Relaxed structures from a DFT study of TiBr3 adsorbed on Al-terminated Al3Ti(110)

They can include metastable forms and reference structures, such as a clean host or a free molecule. Learned potentials proposed many of the starting structures, and made any amorphous part.

A slab (Al66Br3Ti19, net moment 0.6 μB), relaxed in rev-vdW-DF2 with the first 48 atoms held:
88
Lattice="10.842 0 0 -2.7105 12.9145 0 0 0 25" pbc="T T F"
Al 1.355 2.152 6
Al 4.066 2.152 6
Al 6.776 2.152 6
Al 9.487 2.152 6
Al -1.355 6.457 6
Al 1.355 6.457 6
Al 4.066 6.457 6
Al 6.776 6.457 6
Al -1.355 10.762 6
Al 1.355 10.762 6
Al 4.066 10.762 6
Al 6.776 10.762 6
Al 0 0 7.355
Ti 2.711 0 7.355
Al 5.421 0 7.355
Ti 8.132 0 7.355
Ti 0 4.305 7.355
Al 2.71 4.305 7.355
Ti 5.421 4.305 7.355
Al 8.132 4.305 7.355
Al 0 8.61 7.355
Ti 2.711 8.61 7.355
Al 5.421 8.61 7.355
Ti 8.131 8.61 7.355
Al 1.355 2.152 8.71
Al 4.066 2.152 8.71
Al 6.776 2.152 8.71
Al 9.487 2.152 8.71
Al -1.355 6.457 8.71
Al 1.355 6.457 8.71
Al 4.066 6.457 8.71
Al 6.776 6.457 8.71
Al -1.355 10.762 8.71
Al 1.355 10.762 8.71
Al 4.066 10.762 8.71
Al 6.776 10.762 8.71
Ti 0 0 10.066
Al 2.711 0 10.066
Ti 5.421 0 10.066
Al 8.132 0 10.066
Al 0 4.305 10.066
Ti 2.71 4.305 10.066
Al 5.421 4.305 10.066
Ti 8.132 4.305 10.066
Ti 0 8.61 10.066
Al 2.711 8.61 10.066
Ti 5.421 8.61 10.066
Al 8.131 8.61 10.066
Al 1.356 2.151 11.402
Al 4.063 2.153 11.389
Al 6.777 2.162 11.399
Al 9.486 2.159 11.407
Al 1.355 6.456 11.409
Al 4.066 6.46 11.411
Al 6.777 6.456 11.413
Al 9.485 6.452 11.408
Al -1.35 10.761 11.378
Al 1.353 10.76 11.377
Al 4.063 10.764 11.409
Al 6.78 10.763 11.39
Ti 8.131 0.001 12.821
Ti 0 4.296 12.785
Ti 5.415 4.293 12.776
Ti 2.708 8.629 12.778
Ti 8.137 8.622 12.78
Ti 0.003 12.909 12.772
Al 0.001 8.582 12.949
Al -2.694 12.898 12.905
Al 5.417 0.004 12.961
Al 2.705 4.322 12.961
Al 8.132 4.283 12.965
Al 5.421 8.615 13.005
Al 4.033 2.163 14.031
Al -1.324 10.754 14.019
Al 1.329 10.751 14.011
Al 1.366 2.146 14.058
Al 6.743 2.213 14.133
Al 9.531 2.151 14.068
Al 6.774 6.446 14.07
Al 1.361 6.464 14.068
Al 4.067 6.456 14.069
Al 9.479 6.459 14.065
Al 6.822 10.741 14.088
Al 4.044 10.73 14.154
Ti 5.425 12.904 15.502
Br 3.716 11.299 16.621
Br 7.363 11.77 16.553
Br 7.017 1.995 16.663

A slab (Al66Br3Ti19, net moment 0.6 μB), relaxed in rev-vdW-DF2 with the first 48 atoms held:
88
Lattice="10.842 0 0 -2.7105 12.9145 0 0 0 25" pbc="T T F"
Al 1.355 2.152 6
Al 4.066 2.152 6
Al 6.776 2.152 6
Al 9.487 2.152 6
Al -1.355 6.457 6
Al 1.355 6.457 6
Al 4.066 6.457 6
Al 6.776 6.457 6
Al -1.355 10.762 6
Al 1.355 10.762 6
Al 4.066 10.762 6
Al 6.776 10.762 6
Al 0 0 7.355
Ti 2.711 0 7.355
Al 5.421 0 7.355
Ti 8.132 0 7.355
Ti 0 4.305 7.355
Al 2.71 4.305 7.355
Ti 5.421 4.305 7.355
Al 8.132 4.305 7.355
Al 0 8.61 7.355
Ti 2.711 8.61 7.355
Al 5.421 8.61 7.355
Ti 8.131 8.61 7.355
Al 1.355 2.152 8.71
Al 4.066 2.152 8.71
Al 6.776 2.152 8.71
Al 9.487 2.152 8.71
Al -1.355 6.457 8.71
Al 1.355 6.457 8.71
Al 4.066 6.457 8.71
Al 6.776 6.457 8.71
Al -1.355 10.762 8.71
Al 1.355 10.762 8.71
Al 4.066 10.762 8.71
Al 6.776 10.762 8.71
Ti 0 0 10.066
Al 2.711 0 10.066
Ti 5.421 0 10.066
Al 8.132 0 10.066
Al 0 4.305 10.066
Ti 2.71 4.305 10.066
Al 5.421 4.305 10.066
Ti 8.132 4.305 10.066
Ti 0 8.61 10.066
Al 2.711 8.61 10.066
Ti 5.421 8.61 10.066
Al 8.131 8.61 10.066
Al 1.361 2.154 11.38
Al 4.063 2.154 11.376
Al 6.773 2.15 11.409
Al 9.491 2.152 11.391
Al 1.354 6.459 11.41
Al 4.068 6.462 11.409
Al 6.776 6.458 11.41
Al 9.485 6.455 11.411
Al -1.354 10.762 11.4
Al 1.353 10.762 11.391
Al 4.066 10.753 11.401
Al 6.776 10.756 11.405
Ti 2.712 0.004 12.771
Ti 8.131 0 12.823
Ti 0.004 4.287 12.781
Ti 5.419 4.291 12.777
Ti 2.704 8.624 12.777
Ti 8.13 8.616 12.783
Al 0.017 0.018 12.904
Al 2.712 4.336 12.955
Al 8.129 4.296 13
Al -0.007 8.593 12.958
Al 5.421 8.632 12.966
Al 2.706 12.909 12.961
Al 1.387 2.16 14.022
Al 4.038 2.164 14.01
Al 1.322 10.752 14.033
Al 9.531 2.175 14.09
Al -1.355 6.454 14.069
Al 1.355 6.459 14.068
Al 4.068 6.466 14.066
Al 6.769 6.456 14.067
Al 4.031 10.701 14.136
Al -1.347 10.769 14.056
Al 6.818 10.764 14.066
Al 6.751 2.183 14.152
Ti 8.132 0.013 15.502
Br 10.068 1.143 16.556
Br 6.413 1.607 16.617
Br 4.322 10.913 16.665

A slab (Al66Br3Ti19), relaxed in rev-vdW-DF2 with the first 48 atoms held:
88
Lattice="10.842 0 0 -2.7105 12.9145 0 0 0 25" pbc="T T F"
Al 1.355 2.152 6
Al 4.066 2.152 6
Al 6.776 2.152 6
Al 9.487 2.152 6
Al -1.355 6.457 6
Al 1.355 6.457 6
Al 4.066 6.457 6
Al 6.776 6.457 6
Al -1.355 10.762 6
Al 1.355 10.762 6
Al 4.066 10.762 6
Al 6.776 10.762 6
Al 0 0 7.355
Ti 2.711 0 7.355
Al 5.421 0 7.355
Ti 8.132 0 7.355
Ti 0 4.305 7.355
Al 2.71 4.305 7.355
Ti 5.421 4.305 7.355
Al 8.132 4.305 7.355
Al 0 8.61 7.355
Ti 2.711 8.61 7.355
Al 5.421 8.61 7.355
Ti 8.131 8.61 7.355
Al 1.355 2.152 8.71
Al 4.066 2.152 8.71
Al 6.776 2.152 8.71
Al 9.487 2.152 8.71
Al -1.355 6.457 8.71
Al 1.355 6.457 8.71
Al 4.066 6.457 8.71
Al 6.776 6.457 8.71
Al -1.355 10.762 8.71
Al 1.355 10.762 8.71
Al 4.066 10.762 8.71
Al 6.776 10.762 8.71
Ti 0 0 10.066
Al 2.711 0 10.066
Ti 5.421 0 10.066
Al 8.132 0 10.066
Al 0 4.305 10.066
Ti 2.71 4.305 10.066
Al 5.421 4.305 10.066
Ti 8.132 4.305 10.066
Ti 0 8.61 10.066
Al 2.711 8.61 10.066
Ti 5.421 8.61 10.066
Al 8.131 8.61 10.066
Al 1.354 2.15 11.411
Al 4.065 2.155 11.41
Al 6.778 2.157 11.409
Al 9.487 2.153 11.409
Al 6.778 6.447 11.399
Al 9.487 6.449 11.4
Al 1.357 6.459 11.402
Al 4.065 6.457 11.394
Al -1.352 10.761 11.391
Al 1.361 10.764 11.381
Al 4.063 10.764 11.376
Al 6.773 10.759 11.404
Ti 0.001 4.309 12.782
Ti 5.417 4.32 12.777
Ti 2.714 8.615 12.772
Ti 8.13 8.608 12.832
Ti 0.005 12.898 12.781
Ti 5.419 12.902 12.776
Al 0.018 8.63 12.903
Al 5.424 0.033 12.955
Al 2.706 4.29 12.959
Al 8.133 4.327 12.963
Al 5.415 8.605 12.959
Al 8.131 12.909 12.998
Al 4.038 6.448 14.038
Al 1.387 10.772 14.023
Al 4.038 10.775 14.009
Al 1.358 2.15 14.069
Al 4.067 2.155 14.068
Al 6.78 2.163 14.066
Al 9.48 2.152 14.067
Al 6.744 6.402 14.129
Al -1.304 6.454 14.052
Al 1.368 6.465 14.058
Al -1.312 10.782 14.091
Al 6.75 10.796 14.136
Ti 8.13 8.628 15.508
Br -0.779 9.752 16.563
Br 6.406 10.186 16.606
Br 7.132 6.575 16.665

A slab (Al66Br3Ti19, net moment 0.5 μB), relaxed in rev-vdW-DF2 with the first 48 atoms held:
88
Lattice="10.842 0 0 -2.7105 12.9145 0 0 0 25" pbc="T T F"
Al 1.355 2.152 6
Al 4.066 2.152 6
Al 6.776 2.152 6
Al 9.487 2.152 6
Al -1.355 6.457 6
Al 1.355 6.457 6
Al 4.066 6.457 6
Al 6.776 6.457 6
Al -1.355 10.762 6
Al 1.355 10.762 6
Al 4.066 10.762 6
Al 6.776 10.762 6
Al 0 0 7.355
Ti 2.711 0 7.355
Al 5.421 0 7.355
Ti 8.132 0 7.355
Ti 0 4.305 7.355
Al 2.71 4.305 7.355
Ti 5.421 4.305 7.355
Al 8.132 4.305 7.355
Al 0 8.61 7.355
Ti 2.711 8.61 7.355
Al 5.421 8.61 7.355
Ti 8.131 8.61 7.355
Al 1.355 2.152 8.71
Al 4.066 2.152 8.71
Al 6.776 2.152 8.71
Al 9.487 2.152 8.71
Al -1.355 6.457 8.71
Al 1.355 6.457 8.71
Al 4.066 6.457 8.71
Al 6.776 6.457 8.71
Al -1.355 10.762 8.71
Al 1.355 10.762 8.71
Al 4.066 10.762 8.71
Al 6.776 10.762 8.71
Ti 0 0 10.066
Al 2.711 0 10.066
Ti 5.421 0 10.066
Al 8.132 0 10.066
Al 0 4.305 10.066
Ti 2.71 4.305 10.066
Al 5.421 4.305 10.066
Ti 8.132 4.305 10.066
Ti 0 8.61 10.066
Al 2.711 8.61 10.066
Ti 5.421 8.61 10.066
Al 8.131 8.61 10.066
Al 1.359 2.153 11.415
Al 4.069 2.151 11.412
Al 6.777 2.151 11.405
Al 9.488 2.154 11.408
Al 4.061 6.45 11.421
Al 6.783 6.448 11.4
Al -1.352 6.457 11.391
Al 1.349 6.461 11.384
Al -1.351 10.762 11.392
Al 1.35 10.759 11.381
Al 4.062 10.771 11.42
Al 6.783 10.773 11.402
Ti 2.716 -0.001 12.777
Ti 8.142 0.009 12.759
Ti 0.006 4.309 12.777
Ti 5.431 4.294 12.758
Ti 2.706 8.612 12.774
Al 5.406 8.61 12.846
Ti 8.119 8.608 12.792
Al 0.007 0.027 12.962
Al 5.431 0.002 12.986
Al 2.722 4.302 12.989
Al 8.14 4.28 12.958
Al -0.011 8.609 12.954
Al -1.35 6.436 14.034
Al 6.773 6.433 14.037
Al 1.353 6.465 14.017
Al -1.353 10.785 14.035
Al 1.348 10.756 14.014
Al 6.773 10.788 14.037
Al 6.781 2.15 14.064
Al 9.497 2.148 14.068
Al 1.363 2.151 14.075
Al 4.069 2.163 14.07
Al 4.09 6.434 14.174
Al 4.091 10.784 14.174
Ti 5.564 8.612 15.585
Br 4.068 6.799 16.687
Br 4.041 10.407 16.683
Br 7.535 8.642 16.929

A slab (Al66Br3Ti19, net moment 0.5 μB), relaxed in rev-vdW-DF2 with the first 48 atoms held:
88
Lattice="10.842 0 0 -2.7105 12.9145 0 0 0 25" pbc="T T F"
Al 1.355 2.152 6
Al 4.066 2.152 6
Al 6.776 2.152 6
Al 9.487 2.152 6
Al -1.355 6.457 6
Al 1.355 6.457 6
Al 4.066 6.457 6
Al 6.776 6.457 6
Al -1.355 10.762 6
Al 1.355 10.762 6
Al 4.066 10.762 6
Al 6.776 10.762 6
Al 0 0 7.355
Ti 2.711 0 7.355
Al 5.421 0 7.355
Ti 8.132 0 7.355
Ti 0 4.305 7.355
Al 2.71 4.305 7.355
Ti 5.421 4.305 7.355
Al 8.132 4.305 7.355
Al 0 8.61 7.355
Ti 2.711 8.61 7.355
Al 5.421 8.61 7.355
Ti 8.131 8.61 7.355
Al 1.355 2.152 8.71
Al 4.066 2.152 8.71
Al 6.776 2.152 8.71
Al 9.487 2.152 8.71
Al -1.355 6.457 8.71
Al 1.355 6.457 8.71
Al 4.066 6.457 8.71
Al 6.776 6.457 8.71
Al -1.355 10.762 8.71
Al 1.355 10.762 8.71
Al 4.066 10.762 8.71
Al 6.776 10.762 8.71
Ti 0 0 10.066
Al 2.711 0 10.066
Ti 5.421 0 10.066
Al 8.132 0 10.066
Al 0 4.305 10.066
Ti 2.71 4.305 10.066
Al 5.421 4.305 10.066
Ti 8.132 4.305 10.066
Ti 0 8.61 10.066
Al 2.711 8.61 10.066
Ti 5.421 8.61 10.066
Al 8.131 8.61 10.066
Al 1.356 2.15 11.405
Al 4.067 2.154 11.408
Al 6.78 2.154 11.415
Al 9.49 2.151 11.412
Al 1.362 6.447 11.4
Al 9.482 6.449 11.422
Al 4.069 6.457 11.391
Al 6.77 6.462 11.384
Al -1.36 10.77 11.42
Al 1.362 10.773 11.402
Al 4.07 10.762 11.393
Al 6.771 10.759 11.382
Ti 2.72 0.009 12.759
Ti 0.009 4.293 12.758
Ti 5.427 4.309 12.777
Al -0.016 8.611 12.846
Ti 2.696 8.608 12.792
Ti 8.126 8.612 12.774
Ti 5.426 12.913 12.777
Al 0.009 0.002 12.986
Al 5.427 0.026 12.961
Al 2.718 4.279 12.959
Al 8.142 4.302 12.99
Al 5.409 8.61 12.954
Al 1.349 6.432 14.036
Al 4.069 6.435 14.034
Al 6.772 6.464 14.016
Al 1.35 10.788 14.038
Al 4.066 10.784 14.035
Al 6.768 10.756 14.015
Al 1.359 2.149 14.064
Al 4.075 2.147 14.068
Al 6.783 2.151 14.075
Al 9.489 2.162 14.07
Al -1.333 6.434 14.174
Al -1.332 10.785 14.173
Ti 0.139 8.61 15.585
Br -1.371 6.805 16.684
Br -1.368 10.415 16.683
Br 2.113 8.599 16.928
